Relaxed structures from a DFT study of the reaction Si-CH3 + HCl → Si-Cl + CH4 of one molecule with one Si-CH3 bond in organosilicate glass (SiCOH) with one methyl group to each Si (modelled as Si22C22O33H66)

They can include metastable forms, forms that only their symmetry keeps from distorting, and reference structures, such as a clean host or a free molecule. Many lattices were held, and may come from another functional. Learned potentials proposed many of the starting structures, and made any amorphous part.

A cell of the film after the reaction, with the volatile product taken out (21 C, 1 Cl, 63 H, 33 O and 22 Si atoms), relaxed in r2SCAN+rVV10:
140
Lattice="11.7805 -0.0868 0.4694 -0.0951 12.0112 -0.5051 0.4679 -0.5009 11.1745" pbc="T T T"
O 1.042 5.612 0.099
O 0.823 10.82 0.35
C 10.433 0.271 0.6
H 10.873 1.272 0.603
Si 2.41 10.877 0.71
Si 2.515 5.707 0.793
H 7.87 9.37 0.764
H 2.79 1.292 1.028
C 8.767 8.873 1.145
H 10.168 3.656 1.185
O 2.758 7.27 1.178
H 7.228 11.743 1.152
O 7.157 2.774 1.271
H 9.25 5.161 1.292
H 10.085 0.056 1.617
C 3.097 0.522 1.741
H 4.191 0.505 1.735
H 8.44 7.994 1.711
H 9.261 9.561 1.834
C 9.55 4.269 1.851
Cl 5.368 8.441 1.914
O 2.674 9.8 1.912
H 2.533 3.597 2.091
H 0.729 1.551 2.155
Si 3.329 8.358 2.226
C 2.678 4.661 2.3
H 6.037 0.6 2.485
Si 8.076 3.354 2.494
H 6.337 10.951 2.472
C 6.854 -0.112 2.633
H 2.764 0.81 2.741
H 10.192 4.603 2.674
H 3.7 4.775 2.683
C 0.119 2.095 2.877
H 0.408 3.149 2.855
H 10.856 1.945 3.032
H 6.686 5.323 3.015
H 1.985 4.95 3.097
H 11.231 9.118 3.149
O 8.581 2.047 3.348
O 9.223 11.604 3.508
C 7.006 4.426 3.559
Si 8.043 0.592 3.836
H 6.11 3.881 3.874
H 9.742 8.538 3.919
C 3.035 7.893 3.978
C 10.639 9.146 4.071
H 3.522 6.944 4.216
H 1.962 7.792 4.174
H 3.397 11.248 4.238
H 7.528 4.743 4.469
H 4.651 0.559 4.568
Si 0.244 1.416 4.574
Si 10.249 10.881 4.551
H 3.436 8.654 4.655
H 11.226 8.679 4.869
H 7.431 8.934 4.961
O 11.729 -0.28 5.083
H 4.049 4.915 5.148
H 0.518 5.016 5.134
O 1.722 1.648 5.2
C 4.047 0.006 5.293
O 7.309 0.775 5.28
H 1.339 9.932 5.437
H 6.585 10.406 5.441
H 4.633 11.522 5.486
C 7.097 9.519 5.826
O 10.904 2.067 5.952
H 5.421 5.632 6.013
O 9.561 10.943 6.036
C 1.008 5.05 6.114
C 4.479 5.09 6.139
H 1.663 5.926 6.128
Si 2.878 1.099 6.204
H 1.623 4.151 6.211
O 6.167 2.875 6.409
H 7.653 6.621 6.441
H 6.367 8.913 6.372
C 1.08 9.692 6.473
Si 7.155 1.62 6.641
H 1.32 8.639 6.649
H 3.789 5.726 6.701
O 3.587 2.43 6.802
Si 8.529 10.012 6.887
Si 4.788 3.499 7.009
H 11.777 9.718 7.049
O 8.573 2.151 7.165
H 8.232 5.203 7.325
O 2.199 0.288 7.44
Si 10.165 2.375 7.359
C 7.944 6.252 7.431
O 9.37 8.723 7.386
Si 1.949 10.831 7.627
O 10.345 3.961 7.662
O 10.786 6.554 7.723
O 6.475 0.667 7.768
Si 11.487 5.089 7.875
H 5.127 7.877 7.932
O 3.436 10.261 7.989
H 7.068 6.301 8.083
Si 9.355 7.253 8.077
O 8.039 10.852 8.2
H 10.681 0.302 8.559
O 4.949 3.766 8.602
H 1.462 7.76 8.561
C 10.815 1.371 8.747
H 11.883 1.553 8.911
H 2.823 6.676 8.922
C 5.341 8.305 8.915
H 7.701 3.841 9.013
H 6.426 8.415 9.016
O 1.113 11.049 9.001
Si 6.964 -0.109 9.112
Si 4.503 9.93 9.174
O 5.598 11.134 9.228
H 2.124 2.858 9.29
O 12.066 4.903 9.392
C 1.965 7.202 9.357
H 3.021 1.368 9.606
H 10.281 1.62 9.668
O 9.288 7.451 9.69
H 5.019 7.581 9.671
C 2.832 2.38 9.975
Si 4.385 3.364 10.076
H 9.07 3.746 10.125
C 7.978 3.791 10.068
Si 0.789 5.998 10.107
H 2.345 7.92 10.086
O 7.548 0.938 10.192
O 11.237 9.129 10.391
H 7.659 4.73 10.537
O 3.731 9.899 10.594
Si 12.024 10.504 10.762
H 2.33 2.307 10.947
Si 7.166 2.365 10.9
O 5.543 2.529 10.855
O 4.11 4.765 10.876
Si 10.292 7.899 10.896
H 10.034 -0.224 11.107
O 11.281 6.649 11.246

A cell of the film after the gas was taken out (22 C, 66 H, 33 O and 22 Si atoms), relaxed in r2SCAN+rVV10:
143
Lattice="11.7805 -0.0868 0.4694 -0.0951 12.0112 -0.5051 0.4679 -0.5009 11.1745" pbc="T T T"
O 1.087 5.581 -0.025
O 0.862 10.782 0.238
C 10.472 0.239 0.497
H 10.917 1.239 0.506
Si 2.446 10.835 0.62
Si 2.556 5.693 0.681
H 7.909 9.341 0.665
H 5.477 8.988 0.849
H 2.817 1.257 0.915
C 8.796 8.822 1.042
H 7.265 11.717 1.048
H 10.23 3.616 1.082
O 2.806 7.248 1.052
O 7.215 2.743 1.163
H 9.314 5.122 1.183
H 10.119 0.021 1.511
C 3.124 0.492 1.634
H 4.218 0.481 1.632
H 5.667 7.408 1.616
H 8.453 7.938 1.59
C 9.611 4.23 1.745
H 9.297 9.491 1.745
C 5.267 8.418 1.761
O 2.715 9.77 1.818
H 2.544 3.576 1.971
H 0.783 1.544 2.052
Si 3.445 8.333 2.095
C 2.703 4.637 2.185
H 6.085 0.604 2.368
Si 8.133 3.322 2.386
H 6.348 10.952 2.369
C 6.886 -0.123 2.526
H 2.788 0.788 2.631
H 10.251 4.567 2.569
H 3.724 4.735 2.574
H 5.82 8.879 2.586
C 0.156 2.074 2.771
H 0.429 3.132 2.759
H 10.898 1.91 2.914
H 6.755 5.301 2.903
H 2.012 4.933 2.981
H 11.274 9.083 3.045
O 8.626 2.015 3.249
C 7.067 4.402 3.45
O 9.252 11.561 3.402
Si 8.084 0.563 3.734
H 6.166 3.866 3.765
C 3.089 7.846 3.844
H 9.789 8.499 3.821
H 2.013 7.725 4.012
C 10.683 9.112 3.967
H 3.58 6.902 4.1
H 3.427 11.224 4.127
H 7.59 4.719 4.359
Si 10.288 10.847 4.444
H 4.672 0.545 4.457
Si 0.275 1.389 4.465
H 3.454 8.607 4.545
O 11.668 11.704 4.464
H 11.275 8.651 4.764
H 7.509 8.911 4.837
H 0.54 5.003 5.01
O 1.747 1.625 5.101
H 4.077 4.89 5.054
C 4.075 -0.016 5.183
O 7.35 0.742 5.179
H 1.389 9.896 5.325
H 6.637 10.376 5.308
H 4.667 11.503 5.372
C 7.148 9.49 5.696
O 10.925 2.033 5.839
H 5.452 5.601 5.918
O 9.605 10.912 5.932
C 1.036 5.033 5.987
C 4.509 5.059 6.045
H 1.691 5.909 5.998
Si 2.905 1.071 6.099
H 1.653 4.134 6.075
H 6.414 8.874 6.224
O 6.194 2.841 6.291
H 7.663 6.603 6.348
C 1.131 9.651 6.36
Si 7.187 1.593 6.537
H 1.387 8.603 6.534
H 3.822 5.695 6.609
O 3.616 2.4 6.703
Si 8.567 9.982 6.777
Si 4.82 3.465 6.907
H 11.826 9.661 6.937
O 8.602 2.129 7.063
Si 10.197 2.348 7.25
H 8.265 5.174 7.199
O 2.226 0.256 7.333
C 7.972 6.22 7.327
O 9.398 8.691 7.28
O 10.383 3.934 7.546
Si 1.981 10.8 7.519
O 10.816 6.526 7.613
O 6.508 0.64 7.664
Si 11.524 5.064 7.756
H 5.187 7.887 7.796
O 3.472 10.246 7.893
H 7.104 6.25 7.992
Si 9.386 7.22 7.97
O 8.069 10.82 8.087
H 10.72 0.276 8.452
O 4.998 3.724 8.5
H 1.482 7.749 8.456
C 10.853 1.346 8.636
H 11.921 1.529 8.793
H 2.85 6.669 8.799
C 5.377 8.286 8.797
H 7.751 3.816 8.909
H 6.46 8.385 8.928
O 1.137 11.011 8.888
Si 7 -0.136 9.006
Si 4.537 9.909 9.075
O 5.638 11.11 9.133
H 2.175 2.812 9.184
C 1.992 7.186 9.243
O 12.109 4.877 9.271
H 3.078 1.327 9.509
H 5.026 7.54 9.518
H 10.325 1.596 9.56
O 9.316 7.417 9.583
C 2.883 2.339 9.874
Si 4.432 3.33 9.976
H 9.121 3.72 10.021
C 8.029 3.763 9.964
Si 0.829 5.969 9.99
H 2.372 7.897 9.98
O 7.596 0.909 10.083
O 11.262 9.096 10.292
H 7.708 4.701 10.435
O 3.78 9.866 10.501
Si 12.059 10.468 10.658
H 2.379 2.268 10.844
Si 7.217 2.336 10.794
O 5.594 2.501 10.757
O 4.157 4.732 10.77
Si 10.325 7.86 10.789
H 10.076 -0.248 10.999
O 11.314 6.609 11.132

A cell of the film with the gas or its products, at a minimum along the reaction's path (22 C, 1 Cl, 67 H, 33 O and 22 Si atoms), relaxed in r2SCAN+rVV10:
145
Lattice="11.9226 0.101 -0.072 0.0994 11.7058 -0.0318 -0.0716 -0.0326 11.9666" pbc="T T T"
O 4.726 4.613 0.265
O 6.216 11.742 0.256
Si 4.541 0.441 0.415
O 0.89 1.331 0.387
O 2.301 3.588 0.399
O 4.45 2.04 0.59
Si 10.085 10.443 0.722
O 7.289 4.493 0.947
Si 3.817 3.484 0.987
O 8.471 10.497 0.968
O 10.601 0.2 1.097
H 4.393 7.295 1.163
H 2.855 8.181 1.181
H 8.331 1.904 1.398
H 8.289 7.335 1.496
H 10.507 8.136 1.49
H 11.968 9.127 1.547
Si 7.27 11.454 1.494
Si 11.841 1.126 1.587
H 0.474 5.299 1.633
H 2.896 6.466 1.597
C 3.442 7.409 1.695
C 10.888 9.132 1.735
O 4.055 11.415 1.71
O 11.228 2.543 2.067
C 7.806 1.341 2.176
O 9.525 4.511 2.305
Si 7.991 5.033 2.305
C 7.921 6.869 2.414
H 6.984 1.969 2.535
H 6.892 7.208 2.566
O 6.4 10.642 2.624
H 1.488 11.018 2.604
C 0.312 5.076 2.692
C 3.848 3.699 2.812
H 10.728 9.299 2.805
Si 10.922 3.913 2.863
C 0.853 0.191 3.008
H 8.5 1.19 3.009
H 1.267 4.744 3.11
H 3.554 4.708 3.113
H 11.944 6.102 3.129
Si 4.83 10.863 3.05
H 4.875 3.552 3.164
H 3.198 2.978 3.32
H 8.522 7.238 3.253
H 1.597 0.868 3.439
Si 3.697 7.916 3.454
O 4.145 9.486 3.499
O 7.216 4.329 3.564
H 0.277 11.584 3.779
H 1.318 8.23 3.961
H 4.954 1.362 4.124
O 4.928 7.055 4.116
O 10.802 3.519 4.447
C 4.617 0.375 4.455
C 2.166 7.774 4.487
H 1.902 6.735 4.708
H 3.59 0.476 4.822
H 9.558 8.562 5.103
Si 7.176 4.517 5.179
H 11.32 8.82 5.168
H 6.787 9.25 5.183
H 5.252 0.071 5.293
H 2.292 8.297 5.441
O 6.991 6.104 5.485
H 4.862 3.76 5.603
Si 5.694 7.088 5.561
O 10.593 5.8 5.707
H 8.504 1.991 5.824
H 6.023 2.431 5.804
O 8.599 3.999 5.8
Si 10.223 4.217 5.794
C 10.426 8.629 5.769
Cl 8.507 0.693 5.853
C 5.862 3.501 5.964
C 6.215 8.797 6.001
H 11.717 0.34 6.128
H 5.333 9.425 6.174
H 1.64 11.651 6.171
H 10.274 9.482 6.437
O 4.664 6.437 6.628
Si 10.589 7.068 6.731
C 0.697 0.275 6.818
H 6.827 8.807 6.907
H 5.885 3.683 7.044
H 0.865 1.318 7.097
H 2.334 4.463 7.093
C 10.862 3.47 7.343
H 10.603 2.411 7.437
H 3.498 1.297 7.539
H 0.023 3.478 7.517
O 9.323 6.842 7.732
O 0.03 6.904 7.704
O 0.922 9.357 7.779
O 2.63 7.399 7.93
H 3.679 3.764 8.014
C 2.96 4.588 7.984
Si 3.766 6.242 7.951
H 4.492 11.568 8.034
H 10.4 4.006 8.18
Si 0.636 10.88 8.254
C 3.984 0.824 8.398
Si 1.151 7.87 8.39
H 8.121 0.447 8.7
H 4.83 1.454 8.695
O 11.062 11.069 8.805
H 2.316 4.489 8.864
O 9.209 9.16 8.926
O 7.152 7.466 9.041
Si 8.772 7.593 9.064
O 4.716 6.428 9.253
O 1.732 11.246 9.403
H 5.776 3.738 9.523
Si 9.773 10.518 9.628
C 8.386 0.121 9.711
H 5.024 9.524 9.736
Si 2.821 0.583 9.807
H 7.517 3.822 9.849
Si 5.873 7.257 10.033
O 2.15 2.012 10.217
H 11.063 2.985 10.243
H 0.105 4.363 10.202
C 1.075 7.877 10.233
H 7.576 11.479 10.18
H 8.753 0.996 10.261
C 6.538 3.625 10.301
H 6.528 2.584 10.644
C 9.459 6.815 10.587
H 10.552 6.836 10.589
H 0.163 8.34 10.623
H 1.923 8.464 10.604
C 5.278 8.893 10.595
H 9.14 5.77 10.666
H 1.162 6.867 10.653
C 11.739 3.645 10.797
O 3.734 11.67 11.048
O 10.269 10.088 11.12
H 4.387 8.82 11.224
H 6.051 9.418 11.166
O 6.344 6.333 11.289
Si 1.271 2.59 11.464
H 9.105 7.336 11.481
H 11.179 4.07 11.637
Si 6.183 4.766 11.705

A cell of the film with the gas or its products, at a minimum along the reaction's path (22 C, 1 Cl, 67 H, 33 O and 22 Si atoms), relaxed in r2SCAN+rVV10:
145
Lattice="11.9226 0.101 -0.072 0.0994 11.7058 -0.0318 -0.0716 -0.0326 11.9666" pbc="T T T"
O 4.611 4.773 -0.019
O 2.217 3.697 0.101
O 6.112 0.221 0.315
O 0.779 1.482 0.273
Si 4.534 0.617 0.431
O 4.4 2.22 0.47
Si 3.707 3.669 0.757
Si 10.073 10.655 0.771
O 8.453 10.694 1.013
O 7.013 4.686 1.097
H 3.025 8.789 1.124
O 10.543 0.421 1.163
H 4.543 7.877 1.198
H 8.374 2.145 1.384
H 3 7.044 1.416
Si 11.76 1.43 1.52
Si 7.286 11.702 1.501
H 0.262 5.604 1.608
H 8.045 7.552 1.55
C 3.542 7.97 1.637
H 11.941 9.306 1.579
H 10.442 8.376 1.658
O 11.116 2.884 1.833
C 10.872 9.368 1.817
O 4.082 11.698 1.795
C 7.818 1.602 2.153
O 9.323 4.724 2.327
Si 7.793 5.254 2.398
H 6.988 2.242 2.471
C 7.736 7.092 2.493
C 3.68 4.007 2.565
C 0.102 5.369 2.666
H 6.716 7.424 2.71
O 6.434 10.953 2.717
Si 10.761 4.146 2.787
H 3.323 5.018 2.782
H 1.347 11.42 2.772
H 10.765 9.612 2.88
C 0.8 0.689 3.024
H 8.487 1.463 3.01
H 4.7 3.941 2.962
H 3.048 3.297 3.108
H 1.062 5.063 3.091
H 11.704 6.387 3.099
Si 4.851 11.211 3.153
H 1.614 1.371 3.29
H 8.383 7.474 3.291
Si 3.64 8.322 3.448
O 7.053 4.565 3.684
O 4.182 9.855 3.677
H 0.149 0.586 3.897
H 1.236 8.747 3.89
H 7.669 10.653 3.973
O 4.747 7.329 4.133
H 5.115 1.728 4.166
O 10.707 3.596 4.322
H 1.724 7.115 4.384
C 2.038 8.163 4.356
C 4.681 0.782 4.503
H 3.647 0.975 4.811
Cl 8.654 10.585 4.837
H 11.516 7.619 5.195
Si 7.186 4.823 5.289
H 5.237 0.454 5.388
H 9.764 7.371 5.406
H 2.14 8.501 5.394
O 6.709 6.343 5.602
O 8.753 4.745 5.68
Si 5.324 7.186 5.652
H 6.163 9.488 5.717
Si 10.125 3.886 5.815
H 5.151 3.6 5.946
C 10.703 7.592 5.925
H 0.15 11.353 5.996
H 9.249 1.603 6.113
H 6.59 2.566 6.07
H 1.909 11.245 6.136
C 6.208 3.58 6.227
H 10.614 8.589 6.368
C 5.631 8.836 6.416
O 4.216 6.316 6.479
O 11.164 4.839 6.632
C 9.825 2.312 6.717
H 4.688 9.323 6.691
C 0.998 11.569 6.653
H 0.954 0.949 6.821
H 10.753 1.818 7.015
Si 10.987 6.341 7.245
H 6.278 3.804 7.297
H 6.257 8.739 7.308
H 3.75 1.25 7.579
H 9.254 2.519 7.63
H 2.229 4.372 7.911
O 0.981 9.076 7.96
Si 3.894 6.162 8.067
H 8.258 11.303 8.123
H 3.854 3.705 8.154
O 0.415 6.526 8.184
Si 0.821 10.664 8.247
H 4.812 11.607 8.174
O 9.716 6.333 8.273
C 3.179 4.517 8.437
C 4.201 0.829 8.484
O 2.891 7.36 8.505
H 4.963 1.534 8.835
Si 1.336 7.721 8.788
O 11.288 11.053 8.844
O 5.293 6.388 8.868
O 9.908 8.825 9.061
O 7.586 7.61 9.21
C 8.48 11.324 9.196
O 1.988 11.077 9.3
Si 9.186 7.395 9.38
H 5.155 9.521 9.4
H 8.489 0.666 9.53
H 6.085 3.754 9.527
H 2.989 4.428 9.511
Si 10.005 10.369 9.575
H 7.618 10.91 9.733
Si 2.931 0.524 9.783
H 11.12 2.946 9.778
H 0.155 4.333 9.795
Si 6.139 7.324 9.892
O 2.12 1.899 10.087
H 7.755 3.928 10.094
C 5.296 8.904 10.293
C 11.729 3.63 10.38
C 6.728 3.712 10.412
C 1.125 7.949 10.604
H 4.308 8.723 10.726
H 6.7 2.692 10.811
H 0.126 8.294 10.881
H 1.842 8.703 10.948
H 5.88 9.486 11.015
H 11.084 4.067 11.15
C 9.603 6.792 11.071
H 1.337 7.016 11.141
O 3.741 11.694 11.122
Si 1.205 2.624 11.223
H 10.682 6.652 11.182
O 10.276 10.307 11.177
H 9.118 5.834 11.284
O 6.384 6.46 11.252
Si 6.141 4.912 11.683
H 9.271 7.506 11.83

A cell of the film with the gas or its products, at a minimum along the reaction's path (22 C, 1 Cl, 67 H, 33 O and 22 Si atoms), relaxed in r2SCAN+rVV10:
145
Lattice="11.9226 0.101 -0.072 0.0994 11.7058 -0.0318 -0.0716 -0.0326 11.9666" pbc="T T T"
O 2.397 3.633 0.118
O 0.899 1.447 0.207
O 6.319 0.189 0.306
Si 4.731 0.551 0.388
O 4.577 2.151 0.481
Si 3.896 3.603 0.755
Si 10.259 10.623 0.797
O 8.64 10.638 1.001
O 7.193 4.605 1.065
H 3.111 8.533 1.077
O 10.719 0.385 1.225
H 4.624 7.618 1.155
H 3.08 6.798 1.418
H 8.527 2.052 1.514
H 8.161 7.495 1.519
Si 7.443 11.599 1.529
Si 0.037 1.289 1.577
H 0.403 5.595 1.615
C 3.63 7.725 1.605
H 10.608 8.343 1.704
H 0.192 9.159 1.693
O 4.233 11.564 1.698
O 11.333 2.841 1.868
C 11.046 9.334 1.855
C 7.97 1.475 2.258
O 9.505 4.667 2.297
Si 7.973 5.186 2.355
C 7.891 7.021 2.466
H 7.136 2.096 2.604
C 3.883 3.948 2.559
C 0.274 5.34 2.673
H 6.874 7.338 2.716
O 6.558 10.798 2.655
H 1.545 11.337 2.693
Si 10.943 4.109 2.791
H 3.51 4.949 2.792
C 1.09 0.644 2.941
H 10.945 9.586 2.916
H 4.904 3.889 2.954
H 1.977 1.27 3.079
H 8.636 1.302 3.111
H 3.268 3.223 3.1
H 1.246 5.023 3.063
H 11.891 6.347 3.133
Si 4.987 11.05 3.064
H 8.558 7.409 3.245
Si 3.758 8.15 3.397
O 4.297 9.685 3.552
O 7.249 4.5 3.66
H 0.538 0.626 3.886
H 1.36 8.572 3.86
H 5.116 1.574 4.126
O 4.871 7.176 4.111
O 10.852 3.589 4.335
C 2.176 8.028 4.348
C 4.749 0.591 4.438
H 1.875 6.982 4.457
H 3.706 0.706 4.752
H 1.596 2.916 4.833
Si 7.365 4.764 5.247
H 11.689 7.63 5.242
H 5.33 0.285 5.314
H 9.943 7.319 5.408
H 2.297 8.44 5.358
H 3.196 2.968 5.637
H 2.197 4.437 5.552
O 6.803 6.215 5.626
Si 5.437 7.105 5.635
H 6.443 9.33 5.556
C 2.173 3.35 5.652
O 8.892 4.684 5.717
Si 10.291 3.852 5.837
C 10.859 7.577 5.951
H 0.268 11.231 5.964
H 9.406 1.581 6.139
H 2.028 11.098 6.064
Cl 6.298 3.308 6.203
C 5.847 8.778 6.292
H 10.726 8.569 6.393
O 4.316 6.322 6.518
H 4.941 9.36 6.497
H 1.694 3.098 6.599
C 1.138 11.465 6.588
H 1.122 0.848 6.693
C 10.018 2.271 6.73
O 11.298 4.829 6.657
H 10.954 1.765 6.982
H 6.434 8.7 7.212
Si 11.146 6.33 7.277
H 3.893 1.278 7.501
H 9.484 2.469 7.666
O 1.134 9.038 7.981
Si 4.075 6.175 8.123
H 4.985 11.648 8.078
H 4.025 3.717 8.164
O 0.584 6.495 8.208
Si 0.996 10.635 8.225
H 8.444 11.323 8.202
H 2.398 4.405 8.263
O 9.877 6.336 8.305
C 4.366 0.863 8.397
C 3.432 4.529 8.591
O 3.053 7.35 8.581
H 5.123 1.578 8.739
O 5.504 6.464 8.843
Si 1.491 7.697 8.827
O 11.483 11.054 8.853
O 10.119 8.82 9.097
O 2.192 11.074 9.232
O 7.784 7.654 9.277
C 8.681 11.315 9.271
H 6.392 3.82 9.413
Si 9.378 7.403 9.425
H 5.383 9.558 9.508
H 8.686 0.65 9.631
Si 10.219 10.365 9.612
Si 3.129 0.527 9.719
H 11.346 2.995 9.698
H 3.458 4.433 9.681
H 0.372 4.388 9.832
H 7.83 10.883 9.809
Si 6.33 7.338 9.931
O 2.299 1.882 10.06
H 8 3.863 10.148
C 0.009 3.545 10.43
C 6.936 3.693 10.354
C 5.484 8.901 10.378
C 1.266 7.94 10.638
H 6.82 2.656 10.69
H 4.477 8.712 10.761
H 0.262 8.264 10.919
H 1.966 8.72 10.963
O 3.976 11.683 11.028
H 11.258 4.035 11.129
C 9.801 6.778 11.106
H 6.043 9.449 11.144
Si 1.382 2.599 11.197
H 10.874 6.592 11.199
H 1.51 7.024 11.188
O 10.518 10.297 11.209
H 9.278 5.84 11.32
O 6.556 6.412 11.254
Si 6.322 4.851 11.648
O 4.724 4.661 11.917
H 9.51 7.502 11.872

A cell of the film after the reaction, with the volatile product taken out (21 C, 1 Cl, 63 H, 33 O and 22 Si atoms), relaxed in r2SCAN+rVV10:
140
Lattice="11.9226 0.101 -0.072 0.0994 11.7058 -0.0318 -0.0716 -0.0326 11.9666" pbc="T T T"
O 2.376 3.63 0.134
O 0.909 1.422 0.235
O 6.312 0.198 0.386
Si 4.726 0.565 0.458
O 4.567 2.167 0.514
Si 3.875 3.618 0.771
Si 10.227 10.589 0.825
O 7.174 4.589 1.065
H 3.196 8.684 1.098
O 8.616 10.621 1.087
O 10.713 0.352 1.208
H 4.721 7.786 1.179
H 3.184 6.937 1.382
H 0.389 5.574 1.548
H 8.193 7.492 1.471
Si 0.006 1.28 1.581
H 8.543 2.038 1.568
C 3.716 7.866 1.611
Si 7.434 11.602 1.609
H 10.616 8.31 1.704
H 0.184 9.153 1.71
O 11.274 2.833 1.815
O 4.22 11.616 1.783
C 11.036 9.306 1.87
C 7.986 1.474 2.322
O 9.486 4.676 2.306
Si 7.955 5.199 2.341
C 7.882 7.036 2.414
C 3.864 3.998 2.571
C 0.268 5.326 2.609
H 6.86 7.365 2.622
H 7.165 2.11 2.671
O 6.535 10.827 2.744
Si 10.931 4.104 2.755
H 3.522 5.016 2.773
H 1.526 11.398 2.789
H 10.928 9.541 2.935
C 1.016 0.69 3.002
H 4.884 3.921 2.966
H 1.242 5.008 2.991
H 3.229 3.306 3.134
H 11.895 6.338 3.067
H 8.659 1.299 3.17
H 1.862 1.36 3.182
H 8.522 7.43 3.212
Si 4.97 11.115 3.154
Si 3.794 8.221 3.422
O 7.223 4.545 3.659
O 4.249 9.773 3.666
H 1.373 8.503 3.831
H 0.411 0.66 3.915
O 4.948 7.276 4.108
H 5.174 1.643 4.178
O 10.887 3.579 4.301
C 2.201 7.988 4.332
H 1.947 6.927 4.415
C 4.76 0.685 4.504
H 3.719 0.853 4.801
Si 7.39 4.813 5.241
H 11.72 7.581 5.191
H 5.317 0.374 5.394
H 9.965 7.334 5.375
H 2.277 8.388 5.351
O 6.861 6.276 5.628
Si 5.503 7.178 5.635
H 6.527 9.397 5.604
O 8.93 4.709 5.661
Si 10.312 3.852 5.796
C 10.895 7.563 5.908
H 0.309 11.314 6.047
H 9.388 1.596 6.091
Cl 6.33 3.378 6.232
H 2.066 11.189 6.174
H 10.805 8.563 6.344
C 5.918 8.837 6.322
O 4.361 6.394 6.486
H 5.011 9.419 6.52
O 11.331 4.814 6.622
C 10 2.279 6.691
C 1.164 11.525 6.698
H 1.135 0.904 6.86
H 10.922 1.761 6.963
Si 11.156 6.316 7.239
H 6.491 8.742 7.25
H 3.907 1.198 7.559
H 9.449 2.49 7.615
H 2.425 4.342 7.867
H 4.071 3.699 8.017
O 1.15 9.035 8.002
Si 4.066 6.15 8.068
O 9.867 6.318 8.242
O 0.572 6.489 8.198
H 8.458 11.305 8.175
H 5.003 11.581 8.156
Si 1.003 10.623 8.297
C 3.388 4.476 8.371
C 4.379 0.797 8.461
O 3.046 7.307 8.571
H 5.132 1.52 8.794
Si 1.49 7.674 8.828
O 5.469 6.375 8.859
O 11.482 11.014 8.92
O 10.085 8.791 9.082
O 7.76 7.589 9.232
C 8.67 11.296 9.249
O 2.189 11.032 9.328
H 6.349 3.78 9.425
H 3.235 4.322 9.444
Si 9.357 7.359 9.381
H 5.351 9.495 9.441
H 8.681 0.63 9.61
Si 10.187 10.325 9.626
H 11.341 2.918 9.715
Si 3.14 0.485 9.787
H 0.383 4.301 9.777
H 7.801 10.876 9.767
Si 6.312 7.286 9.906
O 2.324 1.856 10.098
H 7.963 3.824 10.146
C 5.473 8.862 10.326
C 0.012 3.492 10.415
C 6.901 3.66 10.362
C 1.26 7.893 10.642
H 6.785 2.627 10.711
H 4.476 8.685 10.739
H 0.259 8.231 10.917
H 1.972 8.65 10.99
H 11.268 4.024 11.097
H 10.867 6.53 11.132
C 9.792 6.713 11.052
H 6.05 9.43 11.064
O 3.98 11.662 11.107
Si 1.383 2.571 11.217
O 6.554 6.391 11.247
H 1.478 6.96 11.176
O 10.428 10.232 11.231
H 9.274 5.772 11.259
Si 6.301 4.835 11.648
H 9.508 7.428 11.83
O 4.701 4.668 11.92
